Relaxed structures: Fm-3m ScSb(100) on Fm-3m NdS(100)

1 cell of ScSb(100) on 1 of NdS(100), with [01-1] along [011]; the film is strained by −2.3% and −2.3% in the plane and +1.0% along its normal. The learned potential PET-MAD placed the film on the substrate, for up to three pairs of terminations. DFT then relaxed up to 6 Å on each side of the interface, with the rest of the substrate held and the rest of the film rigid, and the same atoms of each slab alone.

The interface (5 Nd, 5 S, 4 Sb and 4 Sc atoms), relaxed in r2SCAN+rVV10:
18
Lattice="4.0555 0 0 0 4.0555 0 0 0 38.4" pbc="T T F"
S 2.029 2.035 7.207
Nd 0 0.007 7.465
S 0 0.006 10.294
Nd 2.029 2.033 10.276
Nd 0 0 13.233
S 2.028 2.028 13.233
Nd 2.03 2.023 16.109
S 0.002 4.051 16.051
Nd 0.003 4.047 18.862
S 2.031 2.019 19.058
Sc 2.033 2.015 21.774
Sb 0.005 4.043 21.963
Sb 2.034 2.013 24.841
Sc 0.006 4.04 24.877
Sb 0.006 4.04 27.779
Sc 2.035 2.012 27.881
Sc 0.003 4.046 30.625
Sb 2.032 2.015 30.972

The strained slab of Fm-3m ScSb(100) alone (4 Sb and 4 Sc atoms), relaxed in r2SCAN+rVV10:
8
Lattice="4.0555 0 0 0 4.0555 0 0 0 22.4" pbc="T T F"
Sb 0.004 4.05 6.616
Sc 2.032 2.022 6.912
Sc 0.004 4.046 9.643
Sb 2.032 2.019 9.785
Sb 0.004 4.041 12.631
Sc 2.033 2.013 12.733
Sc 0.002 4.047 15.477
Sb 2.031 2.016 15.823
